Relaxed surfaces of CdBi2Se4 (R-3m)

Miller indices refer to the conventional cell with roughly a = 4.1 Å, c = 39.0 Å. A slab's termination, or an adsorbate's site, needn't be the most stable one. Unless it was free, the lattice is the bulk crystal's, which may come from another functional.

A (0001) slab (2 Bi, 1 Cd and 4 Se atoms), relaxed in r2SCAN+D4:
7
Lattice="4.1264 0 0 -2.0632 3.5736 0 0 0 24.571" pbc="T T F"
Se 0 0 7.226
Bi 0 2.382 8.771
Se 2.063 1.191 10.749
Cd 0 0 12.286
Se 0 2.382 13.822
Bi 2.063 1.191 15.8
Se 0 0 17.345
